Relaxed structures from a DFT study of these cases:
- the reaction HfCp(NMe2)3 → C11H22HfN3* + H* (by C-H scission; HfCp(NMe2)3 = (cyclopentadienyl)tris(dimethylamido)hafnium) at a full inhibitor layer of acetic acid (bound by AcOH → C2H3O2* + ½ H2; 7.4 per nm²), less one molecule per cell, on bare W(110)
- (cyclopentadienyl)tris(dimethylamido)hafnium adsorbed on a full inhibitor layer of acetic acid (bound by AcOH → C2H3O2* + ½ H2; 7.4 per nm²), less one molecule per cell, on bare W(110)
- the reaction [C2H3O2]* + HfCp(NMe2)3 → NMe2* + [C2H3O2]Hf(C5H5)(NMe2)2* (HfCp(NMe2)3 = (cyclopentadienyl)tris(dimethylamido)hafnium) at a full inhibitor layer of acetic acid (bound by AcOH → C2H3O2* + ½ H2; 7.4 per nm²), less one molecule per cell, on bare W(110)
- the reaction HfCp(NMe2)3 → Hf(C5H5)(NMe2)2* + NMe2* (HfCp(NMe2)3 = (cyclopentadienyl)tris(dimethylamido)hafnium) at a full inhibitor layer of acetic acid (bound by AcOH → C2H3O2* + ½ H2; 7.4 per nm²), less one molecule per cell, on bare W(110)
- the reaction HfCp(NMe2)3 → C11H22HfN3* + H* (by C-H scission; HfCp(NMe2)3 = (cyclopentadienyl)tris(dimethylamido)hafnium) at a full inhibitor layer of acetic acid (bound by AcOH → C2H3O2* + ½ H2; 7.4 per nm²) on bare W(110)
- (cyclopentadienyl)tris(dimethylamido)hafnium adsorbed on a full inhibitor layer of acetic acid (bound by AcOH → C2H3O2* + ½ H2; 7.4 per nm²) on bare W(110)
- the reaction HfCp(NMe2)3 → Hf(C5H5)(NMe2)2* + NMe2* (HfCp(NMe2)3 = (cyclopentadienyl)tris(dimethylamido)hafnium) at a full inhibitor layer of acetic acid (bound by AcOH → C2H3O2* + ½ H2; 7.4 per nm²) on bare W(110)
- the reaction [C2H3O2]* + HfCp(NMe2)3 → NMe2* + [C2H3O2]Hf(C5H5)(NMe2)2* (HfCp(NMe2)3 = (cyclopentadienyl)tris(dimethylamido)hafnium) at a full inhibitor layer of acetic acid (bound by AcOH → C2H3O2* + ½ H2; 7.4 per nm²) on bare W(110)

They can include metastable forms and reference structures, such as a clean host or a free molecule. Learned potentials proposed many of the starting structures, and made any amorphous part.

A slab (C33H56HfN3O22W84), relaxed in r2SCAN+rVV10 with the first 42 atoms held:
199
Lattice="12.9382 0 0 -5.9863 11.47 0 0 0 32.5" pbc="T T F"
W 3.862 0.273 6
W 11.586 0.819 6
W 6.373 1.365 6
W 1.159 1.912 6
W 8.883 2.458 6
W 3.669 3.004 6
W -1.545 3.55 6
W 6.179 4.096 6
W 0.965 4.643 6
W 8.69 5.189 6
W 3.476 5.735 6
W -1.738 6.281 6
W 5.986 6.827 6
W 0.772 7.374 6
W 8.497 7.92 6
W 3.283 8.466 6
W -1.931 9.012 6
W 5.793 9.558 6
W 0.579 10.104 6
W -4.635 10.651 6
W 3.09 11.197 6
W 0 0 8.235
W 7.724 0.546 8.235
W 2.51 1.092 8.235
W 10.235 1.639 8.235
W 5.021 2.185 8.235
W -0.193 2.731 8.235
W 7.531 3.277 8.235
W 2.317 3.823 8.235
W 10.042 4.37 8.235
W 4.828 4.916 8.235
W -0.386 5.462 8.235
W 7.338 6.008 8.235
W 2.124 6.554 8.235
W -3.09 7.101 8.235
W 4.635 7.647 8.235
W -0.579 8.193 8.235
W 7.145 8.739 8.235
W 1.931 9.285 8.235
W -3.283 9.832 8.235
W 4.441 10.378 8.235
W -0.772 10.924 8.235
W -1.929 9.011 10.449
W 3.857 0.275 10.464
W 11.587 0.813 10.457
W 6.37 1.365 10.481
W 1.158 1.918 10.458
W 8.881 2.455 10.459
W 3.673 3.014 10.469
W -1.554 3.553 10.45
W 6.172 4.093 10.478
W 0.973 4.64 10.463
W 8.68 5.192 10.458
W 3.482 5.73 10.47
W -1.731 6.286 10.455
W 5.978 6.824 10.475
W 0.776 7.37 10.475
W 8.5 7.919 10.455
W 3.283 8.463 10.466
W 5.798 9.563 10.473
W 0.579 10.107 10.46
W -4.628 10.651 10.459
W 3.089 11.195 10.453
W -0.215 2.735 12.631
W 10.037 4.367 12.64
W 12.925 0.023 12.661
W 7.73 0.523 12.678
W 2.527 1.083 12.662
W 10.196 1.658 12.662
W 5.025 2.181 12.691
W 7.513 3.269 12.671
W 2.292 3.832 12.69
W -0.401 5.474 12.655
W 7.361 5.982 12.66
W 2.139 6.542 12.676
W -3.095 7.12 12.656
W 4.667 7.654 12.675
W -0.583 8.185 12.68
W 7.154 8.763 12.656
W 1.969 9.259 12.656
W -3.291 9.826 12.677
W 4.441 10.404 12.675
W -0.752 10.89 12.653
W 4.81 4.928 12.784
O 12.71 0.015 14.734
O 2.535 0.837 14.733
O 10.151 1.941 14.74
O -0.121 2.843 14.701
O 7.332 3.118 14.74
O 1.948 3.645 14.736
O 9.979 4.16 14.713
O -0.433 5.68 14.724
O 7.648 6.066 14.708
O -3.268 6.981 14.712
O 6.966 8.688 14.72
O 2.044 9.015 14.722
O -3.258 10.084 14.737
O 4.648 10.673 14.748
O -0.537 10.894 14.72
O 7.516 0.257 14.76
O 5.285 2.242 14.773
O 4.826 4.993 14.757
O 2.242 6.798 14.762
O -0.623 7.9 14.758
O 4.906 7.856 14.765
C 10.007 3.054 15.325
C 0.908 3.232 15.324
C 8.652 6.524 15.319
C -0.59 6.776 15.339
C 2.255 7.928 15.334
C -3.315 11.198 15.331
C 0.535 11.185 15.328
C 5.641 11.204 15.329
C 6.331 2.653 15.363
C 5.929 8.316 15.353
C 4.852 5.057 16.057
H 3.568 3.389 16.383
H 2.813 4.953 16.551
O 5.739 5.607 16.698
C 11.519 0.1 16.774
H 11.675 1.174 16.848
C 9.847 3.094 16.813
C 0.863 3.178 16.821
C 3.719 4.392 16.774
C 8.668 6.563 16.811
C -0.725 6.704 16.827
C 2.555 7.998 16.795
C 5.935 8.471 16.839
C 0.601 10.822 16.778
C -3.23 11.221 16.821
C 6.424 2.567 16.854
H 0.397 9.754 16.855
H 2.994 8.97 17.009
H 3.37 0.593 17.143
H 7.256 1.915 17.118
H -0.096 2.787 17.145
H 9.031 3.769 17.06
H -1.431 5.914 17.076
H 3.245 7.205 17.071
H 8.864 7.59 17.13
H 9.644 2.104 17.213
H 1.663 2.54 17.196
H 1.009 4.171 17.245
H 9.492 5.951 17.175
H 7.727 6.204 17.211
H -1.06 7.654 17.239
H 6.851 8.962 17.156
H 5.074 9.055 17.156
H -2.824 10.283 17.195
H 1.577 11.05 17.199
H 4.545 11.318 17.156
H -4.235 11.366 17.226
H 5.502 2.179 17.279
H 10.759 3.491 17.269
H 6.625 3.557 17.264
H 0.234 6.423 17.267
H 5.859 7.491 17.303
H -0.177 11.343 17.337
H 1.646 7.9 17.391
H 6.298 11.077 17.372
H 3.918 4.386 17.845
H -4.603 9.677 18.738
H 4.522 6.553 18.927
H 3.192 10.027 18.913
H 0.711 0.579 19.159
H 10.683 0.72 19.417
H 3.359 7.779 19.455
C 4.098 7.061 19.805
H 7.783 8.421 19.843
C -4.823 9.459 19.791
C 3.383 10.455 19.886
H 6.6 6.248 20.137
C 10.156 0.129 20.151
C 0.597 0.265 20.209
H -3.873 9.544 20.342
N 7.111 10.362 20.325
H 3.574 6.293 20.398
N 5.132 7.708 20.585
H 1.576 0.413 20.691
H -0.107 0.949 20.685
C 6.106 6.71 21.006
C 2.897 9.961 21.123
Hf 5.417 9.637 21.209
H 2.278 9.087 21.258
C 10.168 0.336 21.549
H 5.623 5.898 21.572
H 6.874 7.15 21.645
H 10.693 1.121 22.074
C 3.391 10.795 22.15
H -5.02 10.404 22.99
N 6.139 9.31 23.089
H 3.213 10.677 23.208
H 4.466 8.116 23.533
C 7.317 9.859 23.719
C 5.339 8.553 24.028
H 7.945 9.066 24.155
H 5.913 7.723 24.467
H 7.064 10.55 24.54
H 4.977 9.174 24.864

A slab (C33H56HfN3O22W84), relaxed in r2SCAN+rVV10 with the first 42 atoms held:
199
Lattice="12.9382 0 0 -5.9863 11.47 0 0 0 32.5" pbc="T T F"
W 3.862 0.273 6
W 11.586 0.819 6
W 6.373 1.365 6
W 1.159 1.912 6
W 8.883 2.458 6
W 3.669 3.004 6
W -1.545 3.55 6
W 6.179 4.096 6
W 0.965 4.643 6
W 8.69 5.189 6
W 3.476 5.735 6
W -1.738 6.281 6
W 5.986 6.827 6
W 0.772 7.374 6
W 8.497 7.92 6
W 3.283 8.466 6
W -1.931 9.012 6
W 5.793 9.558 6
W 0.579 10.104 6
W -4.635 10.651 6
W 3.09 11.197 6
W 0 0 8.235
W 7.724 0.546 8.235
W 2.51 1.092 8.235
W 10.235 1.639 8.235
W 5.021 2.185 8.235
W -0.193 2.731 8.235
W 7.531 3.277 8.235
W 2.317 3.823 8.235
W 10.042 4.37 8.235
W 4.828 4.916 8.235
W -0.386 5.462 8.235
W 7.338 6.008 8.235
W 2.124 6.554 8.235
W -3.09 7.101 8.235
W 4.635 7.647 8.235
W -0.579 8.193 8.235
W 7.145 8.739 8.235
W 1.931 9.285 8.235
W -3.283 9.832 8.235
W 4.441 10.378 8.235
W -0.772 10.924 8.235
W -1.928 9.012 10.45
W 3.857 0.275 10.464
W 11.586 0.814 10.458
W 6.37 1.365 10.481
W 1.158 1.918 10.458
W 8.881 2.456 10.459
W 3.673 3.013 10.469
W -1.554 3.553 10.45
W 6.171 4.092 10.479
W 0.973 4.64 10.463
W 8.68 5.192 10.458
W 3.483 5.731 10.47
W -1.729 6.285 10.455
W 5.977 6.824 10.474
W 0.776 7.371 10.475
W 8.5 7.919 10.456
W 3.282 8.463 10.466
W 5.796 9.563 10.473
W 0.578 10.107 10.46
W -4.628 10.652 10.46
W 3.089 11.195 10.454
W -0.214 2.735 12.632
W 10.037 4.369 12.64
W -0.013 0.024 12.659
W 7.728 0.522 12.679
W 2.528 1.084 12.664
W 10.195 1.659 12.662
W 5.025 2.179 12.691
W 7.513 3.27 12.671
W 2.293 3.832 12.69
W -0.4 5.473 12.655
W 7.36 5.982 12.662
W 2.14 6.543 12.676
W -3.096 7.12 12.655
W 4.666 7.655 12.676
W -0.581 8.186 12.679
W 7.153 8.762 12.655
W 1.969 9.26 12.658
W -3.291 9.828 12.677
W 4.441 10.403 12.675
W -0.752 10.889 12.654
W 4.812 4.928 12.784
O 12.71 0.016 14.731
O 2.534 0.835 14.736
O 10.15 1.944 14.74
O -0.121 2.844 14.702
O 7.332 3.118 14.74
O 1.948 3.646 14.737
O 9.979 4.162 14.713
O -0.433 5.682 14.724
O 7.647 6.069 14.709
O -3.269 6.984 14.712
O 6.966 8.69 14.72
O 2.047 9.013 14.724
O -3.259 10.082 14.737
O 4.648 10.676 14.748
O -0.537 10.895 14.72
O 7.517 0.256 14.761
O 5.285 2.244 14.773
O 4.826 4.994 14.757
O 2.243 6.795 14.762
O -0.623 7.902 14.757
O 4.904 7.859 14.764
C 10.006 3.056 15.325
C 0.908 3.235 15.325
C 8.651 6.529 15.319
C -0.593 6.779 15.338
C 2.256 7.925 15.335
C -3.32 11.195 15.333
C 0.535 11.186 15.329
C 5.642 11.208 15.327
C 6.331 2.652 15.363
C 5.928 8.32 15.352
C 4.852 5.059 16.057
H 3.574 3.386 16.381
H 2.816 4.948 16.554
O 5.733 5.618 16.698
C 11.521 0.11 16.771
H 11.678 1.184 16.839
C 9.842 3.095 16.812
C 0.861 3.187 16.822
C 3.723 4.389 16.774
C 8.665 6.575 16.811
C -0.735 6.708 16.825
C 2.555 7.99 16.797
C 5.926 8.481 16.838
C 0.599 10.824 16.779
C -3.247 11.214 16.823
C 6.424 2.569 16.855
H 0.403 9.754 16.856
H 2.987 8.963 17.018
H 7.254 1.917 17.121
H -0.099 2.8 17.147
H 9.014 3.759 17.054
H -1.45 5.924 17.07
H 3.25 7.199 17.07
H 8.895 7.595 17.127
H 5.078 9.088 17.144
H 3.365 0.574 17.152
H 9.649 2.104 17.213
H 1.659 2.55 17.202
H 1.007 4.182 17.241
H 9.464 5.935 17.181
H 7.71 6.248 17.209
H -1.066 7.66 17.234
H 6.851 8.952 17.159
H -2.861 10.269 17.2
H 1.574 11.058 17.201
H 4.548 11.329 17.155
H -4.253 11.377 17.22
H 5.501 2.183 17.28
H 10.745 3.506 17.272
H 6.625 3.56 17.262
H 0.218 6.42 17.272
H 5.822 7.506 17.305
H -0.183 11.34 17.336
H 1.646 7.881 17.391
H 6.302 11.09 17.369
H 3.923 4.382 17.845
H -4.623 9.722 18.824
H 3.166 10.082 18.877
H 4.55 6.608 19
H 0.697 0.635 19.121
H 10.619 0.801 19.368
H 3.373 7.852 19.442
C 4.09 7.14 19.845
C 3.332 10.53 19.845
C -4.876 9.554 19.88
H 7.73 8.519 19.973
C 10.086 0.218 20.103
C 0.526 0.375 20.178
H 6.565 6.319 20.322
N 7.039 10.477 20.339
H 3.533 6.39 20.431
H -3.944 9.668 20.457
H -0.207 1.076 20.579
H 1.477 0.554 20.704
N 5.089 7.803 20.658
C 2.829 10.052 21.08
C 6.034 6.81 21.152
H 2.217 9.174 21.22
Hf 5.345 9.755 21.223
C 10.07 0.451 21.496
H 5.517 6.019 21.717
H 6.773 7.265 21.813
H 10.576 1.251 22.017
C 3.295 10.911 22.101
H -5.078 10.555 22.966
N 6.065 9.492 23.114
H 3.096 10.811 23.158
H 4.375 8.345 23.614
C 7.26 10.038 23.716
C 5.264 8.776 24.084
H 7.88 9.245 24.163
H 5.828 7.945 24.535
H 7.029 10.752 24.522
H 4.929 9.425 24.909

A slab (C22H33O22W84), relaxed in r2SCAN+rVV10 with the first 42 atoms held:
161
Lattice="12.9382 0 0 -5.9863 11.47 0 0 0 25" pbc="T T F"
W 3.862 0.273 6
W 11.586 0.819 6
W 6.373 1.365 6
W 1.159 1.912 6
W 8.883 2.458 6
W 3.669 3.004 6
W -1.545 3.55 6
W 6.179 4.096 6
W 0.965 4.643 6
W 8.69 5.189 6
W 3.476 5.735 6
W -1.738 6.281 6
W 5.986 6.827 6
W 0.772 7.374 6
W 8.497 7.92 6
W 3.283 8.466 6
W -1.931 9.012 6
W 5.793 9.558 6
W 0.579 10.104 6
W -4.635 10.651 6
W 3.09 11.197 6
W 0 0 8.235
W 7.724 0.546 8.235
W 2.51 1.092 8.235
W 10.235 1.639 8.235
W 5.021 2.185 8.235
W -0.193 2.731 8.235
W 7.531 3.277 8.235
W 2.317 3.823 8.235
W 10.042 4.37 8.235
W 4.828 4.916 8.235
W -0.386 5.462 8.235
W 7.338 6.008 8.235
W 2.124 6.554 8.235
W -3.09 7.101 8.235
W 4.635 7.647 8.235
W -0.579 8.193 8.235
W 7.145 8.739 8.235
W 1.931 9.285 8.235
W -3.283 9.832 8.235
W 4.441 10.378 8.235
W -0.772 10.924 8.235
W -1.554 3.553 10.45
W -1.928 9.012 10.449
W 3.857 0.275 10.466
W 11.586 0.814 10.457
W 6.37 1.365 10.481
W 1.159 1.917 10.459
W 8.881 2.455 10.459
W 3.673 3.013 10.47
W 6.171 4.092 10.477
W 0.974 4.64 10.464
W 8.68 5.191 10.457
W 3.482 5.731 10.471
W -1.729 6.286 10.455
W 5.977 6.824 10.474
W 0.777 7.37 10.477
W 8.5 7.92 10.455
W 3.282 8.463 10.467
W 5.796 9.564 10.473
W 0.578 10.106 10.461
W -4.628 10.652 10.459
W 3.089 11.195 10.454
W -0.215 2.735 12.631
W 10.037 4.368 12.637
W 12.924 0.024 12.659
W 7.728 0.523 12.679
W 2.527 1.08 12.668
W 10.194 1.66 12.662
W 5.023 2.181 12.69
W 7.512 3.268 12.671
W 2.293 3.831 12.69
W -0.399 5.474 12.654
W 7.36 5.981 12.658
W 2.142 6.543 12.682
W -3.094 7.121 12.652
W 4.667 7.655 12.674
W -0.58 8.185 12.681
W 7.155 8.764 12.652
W 1.97 9.258 12.662
W -3.29 9.827 12.678
W 4.441 10.405 12.676
W -0.753 10.889 12.654
W 4.811 4.929 12.783
O 12.71 0.016 14.73
O 2.526 0.823 14.746
O 10.147 1.946 14.739
O -0.123 2.845 14.701
O 7.328 3.119 14.741
O 1.95 3.638 14.736
O 9.978 4.165 14.71
O -0.43 5.68 14.723
O 7.652 6.069 14.704
O -3.264 6.983 14.707
O 6.97 8.691 14.718
O 2.055 9.018 14.732
O -3.27 10.071 14.738
O -0.543 10.896 14.719
O 7.511 0.257 14.762
O 5.279 2.247 14.771
O 4.831 4.996 14.754
O 2.251 6.803 14.773
O -0.619 7.901 14.76
O 4.91 7.856 14.762
O 4.647 10.678 14.751
C 10.003 3.059 15.323
C 0.908 3.231 15.324
C 8.657 6.526 15.314
C -0.586 6.776 15.338
C 2.266 7.933 15.347
C 5.933 8.317 15.349
C -3.339 11.18 15.34
C 0.528 11.187 15.329
C 5.641 11.211 15.328
C 6.324 2.656 15.361
C 4.853 5.077 16.055
H 3.558 3.434 16.431
H 2.797 5.001 16.484
O 5.755 5.603 16.692
C 11.53 0.122 16.77
H 11.659 1.2 16.824
C 9.833 3.102 16.809
C 0.864 3.175 16.82
C 3.695 4.458 16.77
C 8.675 6.564 16.806
C -0.718 6.701 16.826
C 2.556 8.002 16.814
C 5.93 8.474 16.834
C 0.589 10.823 16.778
C -3.287 11.181 16.834
C 6.411 2.572 16.854
H 0.391 9.754 16.852
H 8.996 3.757 17.043
H 7.238 1.915 17.12
H -0.113 2.835 17.147
H -1.45 5.934 17.073
H 3.267 7.228 17.093
H 8.904 7.583 17.125
H 2.955 8.985 17.051
H 5.086 9.092 17.13
H 3.289 0.56 17.182
H 9.652 2.111 17.213
H 1.628 2.489 17.185
H 1.069 4.154 17.25
H 9.481 5.926 17.167
H 7.726 6.229 17.207
H -1.022 7.658 17.244
H 6.86 8.934 17.158
H -2.865 10.247 17.198
H 1.563 11.053 17.203
H -4.302 11.294 17.225
H 4.575 11.318 17.182
H 5.485 2.19 17.274
H 10.728 3.527 17.27
H 6.616 3.561 17.262
H 0.231 6.385 17.262
H 5.81 7.498 17.298
H 6.344 11.134 17.35
H -0.197 11.339 17.331
H 1.643 7.863 17.396
H 3.861 4.509 17.846

A slab (C31H53HfN3O20W84), relaxed in r2SCAN+rVV10 with the first 42 atoms held:
192
Lattice="12.9382 0 0 -5.9863 11.47 0 0 0 32.5" pbc="T T F"
W 3.862 0.273 6
W 11.586 0.819 6
W 6.373 1.365 6
W 1.159 1.912 6
W 8.883 2.458 6
W 3.669 3.004 6
W -1.545 3.55 6
W 6.179 4.096 6
W 0.965 4.643 6
W 8.69 5.189 6
W 3.476 5.735 6
W -1.738 6.281 6
W 5.986 6.827 6
W 0.772 7.374 6
W 8.497 7.92 6
W 3.283 8.466 6
W -1.931 9.012 6
W 5.793 9.558 6
W 0.579 10.104 6
W -4.635 10.651 6
W 3.09 11.197 6
W 0 0 8.235
W 7.724 0.546 8.235
W 2.51 1.092 8.235
W 10.235 1.639 8.235
W 5.021 2.185 8.235
W -0.193 2.731 8.235
W 7.531 3.277 8.235
W 2.317 3.823 8.235
W 10.042 4.37 8.235
W 4.828 4.916 8.235
W -0.386 5.462 8.235
W 7.338 6.008 8.235
W 2.124 6.554 8.235
W -3.09 7.101 8.235
W 4.635 7.647 8.235
W -0.579 8.193 8.235
W 7.145 8.739 8.235
W 1.931 9.285 8.235
W -3.283 9.832 8.235
W 4.441 10.378 8.235
W -0.772 10.924 8.235
W 3.858 0.274 10.469
W 11.591 0.816 10.47
W 6.375 1.365 10.485
W 1.156 1.919 10.471
W 8.887 2.455 10.468
W 3.67 3.005 10.459
W -1.552 3.548 10.466
W 6.18 4.087 10.468
W 0.967 4.639 10.468
W 8.683 5.189 10.461
W 3.477 5.734 10.467
W -1.736 6.284 10.463
W 5.974 6.812 10.451
W 0.771 7.37 10.478
W 8.495 7.923 10.457
W 3.279 8.465 10.465
W -1.928 9.015 10.453
W 5.799 9.562 10.464
W 0.578 10.109 10.465
W -4.62 10.671 10.454
W 3.093 11.194 10.459
W 7.155 8.749 12.536
W 12.931 0 12.679
W 7.737 0.533 12.688
W 2.528 1.08 12.68
W 10.217 1.646 12.681
W 5.014 2.198 12.689
W -0.18 2.724 12.676
W 7.511 3.291 12.676
W 2.315 3.835 12.69
W 10.034 4.362 12.666
W 4.811 4.933 12.678
W -0.414 5.47 12.667
W 7.347 6.012 12.657
W 2.117 6.548 12.669
W -3.109 7.115 12.657
W 4.679 7.651 12.664
W -0.592 8.191 12.68
W 1.958 9.266 12.665
W -3.293 9.83 12.684
W 4.45 10.37 12.685
W -0.756 10.902 12.66
O 10.012 4.13 14.743
O 4.886 5.217 14.745
O -0.466 5.689 14.741
O -3.294 7.006 14.737
O 1.978 9.025 14.736
O -0.56 10.962 14.725
O 7.495 0.328 14.779
O 2.521 0.82 14.758
O 10.262 1.912 14.753
O 5.235 2.379 14.771
O 0.03 2.864 14.755
O 7.299 3.224 14.751
O 2.094 3.713 14.759
O 7.536 6.291 14.759
O 2.147 6.801 14.76
O 4.797 7.449 14.769
O -0.656 7.911 14.763
O -3.29 10.064 14.763
O 4.638 10.486 14.761
O 6.739 11.239 14.773
C 10.155 3.026 15.345
C 8.58 6.705 15.345
C -0.634 6.788 15.345
C 2.109 7.926 15.343
C 0.492 11.299 15.343
C 6.25 2.855 15.357
C 1.064 3.286 15.354
C 4.885 6.327 15.352
C 5.685 10.851 15.363
C -3.349 11.18 15.357
C 6.243 2.982 16.849
C 10.173 3.029 16.837
C 5.01 6.287 16.843
C -0.825 6.725 16.829
C 8.534 6.892 16.832
C 2.237 7.986 16.831
C 0.488 11.072 16.823
C 1.059 3.259 16.85
C 5.717 10.765 16.858
C -3.296 11.186 16.853
H -1.68 6.081 17.036
H 0.112 10.066 17.011
H 6.662 3.947 17.129
H 5.99 5.888 17.097
H 7.624 7.429 17.104
H 3.08 8.634 17.08
H 3.129 0.647 17.208
H 1.028 2.217 17.181
H 10.822 2.236 17.203
H 9.164 2.836 17.207
H 5.234 2.878 17.242
H 1.952 3.739 17.245
H 0.161 3.754 17.223
H 10.501 3.994 17.22
H -3.536 7.449 17.17
H -1.005 7.716 17.244
H 6.401 9.962 17.151
H -2.727 10.329 17.209
H -4.315 11.112 17.244
H 1.485 11.192 17.24
H 12.089 0.224 17.282
H 5.782 0.297 17.303
H 6.888 2.217 17.286
H 4.262 5.609 17.257
H 8.507 5.918 17.33
H 0.049 6.274 17.301
H 2.385 6.998 17.258
H 4.904 7.279 17.274
H 1.343 8.436 17.258
H 4.728 10.549 17.256
H 9.234 0.504 18.39
H 5.776 8.584 19.008
H 2.232 9.648 19.184
C 9.222 0.959 19.369
H 11.341 1.601 19.619
H 7.084 10.61 19.623
H 1.757 8.082 19.837
H 0.629 9.449 19.914
H 7.102 0.738 20.014
C 10.338 1.548 20.015
H 4.344 8.165 19.969
C 5.349 8.586 20.024
C 1.692 9.168 20.006
C 8.1 1.096 20.219
H 5.968 7.902 20.626
N 5.321 9.916 20.588
C 6.651 10.487 20.629
H 6.645 11.469 21.112
H 7.343 9.85 21.202
C 9.908 2.035 21.267
N 2.252 9.544 21.284
Hf 3.719 10.951 21.34
C 8.525 1.751 21.397
H 10.529 2.521 22.004
H 7.902 1.988 22.246
H 1.575 7.83 22.313
C 1.538 8.927 22.379
H 0.474 9.213 22.382
H 4.877 9.126 23.155
H 1.971 9.226 23.334
N 4.123 11.091 23.335
H 9.478 1.529 23.95
C 4.752 9.909 23.908
H 5.745 10.14 24.321
C 9.941 0.631 24.354
H 4.146 9.494 24.726
H 10.905 0.916 24.803
H 9.305 0.267 25.175

A slab (C31H53HfN3O20W84), relaxed in r2SCAN+rVV10 with the first 42 atoms held:
192
Lattice="12.9382 0 0 -5.9863 11.47 0 0 0 32.5" pbc="T T F"
W 3.862 0.273 6
W 11.586 0.819 6
W 6.373 1.365 6
W 1.159 1.912 6
W 8.883 2.458 6
W 3.669 3.004 6
W -1.545 3.55 6
W 6.179 4.096 6
W 0.965 4.643 6
W 8.69 5.189 6
W 3.476 5.735 6
W -1.738 6.281 6
W 5.986 6.827 6
W 0.772 7.374 6
W 8.497 7.92 6
W 3.283 8.466 6
W -1.931 9.012 6
W 5.793 9.558 6
W 0.579 10.104 6
W -4.635 10.651 6
W 3.09 11.197 6
W 0 0 8.235
W 7.724 0.546 8.235
W 2.51 1.092 8.235
W 10.235 1.639 8.235
W 5.021 2.185 8.235
W -0.193 2.731 8.235
W 7.531 3.277 8.235
W 2.317 3.823 8.235
W 10.042 4.37 8.235
W 4.828 4.916 8.235
W -0.386 5.462 8.235
W 7.338 6.008 8.235
W 2.124 6.554 8.235
W -3.09 7.101 8.235
W 4.635 7.647 8.235
W -0.579 8.193 8.235
W 7.145 8.739 8.235
W 1.931 9.285 8.235
W -3.283 9.832 8.235
W 4.441 10.378 8.235
W -0.772 10.924 8.235
W 3.858 0.273 10.467
W 11.591 0.816 10.471
W 6.376 1.364 10.484
W 1.156 1.919 10.471
W 8.888 2.456 10.467
W 3.67 3.005 10.458
W -1.552 3.548 10.467
W 6.18 4.088 10.467
W 0.966 4.639 10.468
W 8.683 5.189 10.462
W 3.477 5.735 10.468
W -1.736 6.283 10.463
W 5.973 6.812 10.45
W 0.772 7.37 10.48
W 8.495 7.922 10.457
W 3.279 8.465 10.465
W -1.928 9.014 10.453
W 5.798 9.562 10.465
W 0.579 10.108 10.465
W -4.62 10.671 10.453
W 3.094 11.193 10.46
W 7.154 8.748 12.535
W 12.933 -0.001 12.68
W 7.735 0.534 12.687
W 2.529 1.08 12.676
W 10.219 1.645 12.678
W 5.012 2.199 12.684
W -0.18 2.723 12.68
W 7.51 3.293 12.673
W 2.315 3.837 12.687
W 10.035 4.36 12.669
W 4.811 4.935 12.678
W -0.415 5.468 12.666
W 7.344 6.011 12.656
W 2.116 6.552 12.675
W -3.109 7.114 12.655
W 4.677 7.652 12.665
W -0.592 8.191 12.682
W 1.958 9.269 12.667
W -3.293 9.829 12.682
W 4.452 10.367 12.689
W -0.757 10.9 12.659
O 7.293 3.225 14.748
O 2.101 3.715 14.747
O 4.88 5.22 14.747
O -0.471 5.681 14.738
O -3.297 7.002 14.735
O 1.969 9.037 14.738
O -0.563 10.966 14.721
O 7.489 0.338 14.771
O 2.527 0.823 14.753
O 10.239 1.9 14.755
O 5.228 2.381 14.767
O 0.041 2.858 14.766
O 9.99 4.119 14.752
O 7.533 6.284 14.757
O 2.137 6.813 14.774
O 4.791 7.451 14.767
O -0.664 7.903 14.766
O -3.287 10.067 14.759
O 4.641 10.497 14.766
O 6.741 11.25 14.772
C 10.095 3.008 15.348
C 8.577 6.7 15.342
C -0.651 6.777 15.345
C 0.486 11.315 15.34
C 6.242 2.859 15.353
C 1.078 3.284 15.353
C 4.872 6.33 15.353
C 2.095 7.941 15.353
C 5.68 10.887 15.367
C -3.343 11.183 15.351
C 6.232 2.998 16.844
C 10.044 3.011 16.844
C 1.13 3.273 16.848
C 4.98 6.299 16.844
C -0.869 6.701 16.824
C 8.523 6.901 16.825
C 2.206 8.011 16.845
C 0.48 11.115 16.821
C -3.293 11.192 16.845
C 5.688 10.889 16.866
H -1.692 6.011 17.013
H 0.111 10.111 17.03
H 6.58 3.995 17.107
H 5.974 5.945 17.113
H 7.629 7.474 17.075
H 3.025 8.686 17.101
H 12.141 0.336 17.228
H 3.233 0.602 17.196
H 10.021 1.991 17.221
H 1.943 2.617 17.165
H 5.232 2.835 17.242
H 10.918 3.538 17.234
H 9.154 3.55 17.173
H 1.36 4.277 17.21
H -3.534 7.434 17.169
H -1.101 7.681 17.236
H 6.288 10.049 17.232
H -2.819 10.283 17.212
H -4.316 11.237 17.228
H 1.477 11.251 17.234
H 5.772 0.345 17.287
H 6.93 2.284 17.283
H 0.192 2.928 17.275
H 4.256 5.591 17.252
H 8.455 5.937 17.337
H 0.018 6.293 17.313
H 2.377 7.029 17.276
H 4.828 7.287 17.268
H 1.294 8.436 17.262
H 4.677 10.798 17.258
H -4.464 9.271 18.777
H 6.325 8.119 18.878
H 2.818 11.095 18.86
H 11.609 1.936 19.022
H 1.131 0.918 19.224
H 9.649 1.078 19.406
C 9.114 0.194 19.75
C -0.788 1.776 19.942
C -4.551 9.461 19.857
C 0.514 1.244 20.048
C 6.306 8.332 19.957
H -3.996 10.372 20.084
H 8.188 0.529 20.246
H 5.258 8.378 20.261
H 2.831 9.078 20.28
N 7.007 9.566 20.267
H -4.047 8.625 20.367
H 6.765 7.47 20.466
N 3.938 10.856 20.633
C 3.142 9.735 21.109
C 11.682 2.059 21.248
Hf 5.913 11.018 21.193
C 0.855 1.191 21.419
H 10.712 2.464 21.5
H 2.222 10.084 21.601
H 1.78 0.818 21.834
H 3.7 9.134 21.829
C -0.239 1.701 22.163
H 7.257 8.686 22.86
N 5.802 10.177 23.046
H -0.289 1.787 23.238
H 10.287 0.078 23.586
C 6.609 9.124 23.62
H 5.981 8.323 24.039
C 4.918 10.763 24.033
H 7.244 9.492 24.441
H 4.233 10.012 24.455
H 5.472 11.207 24.875
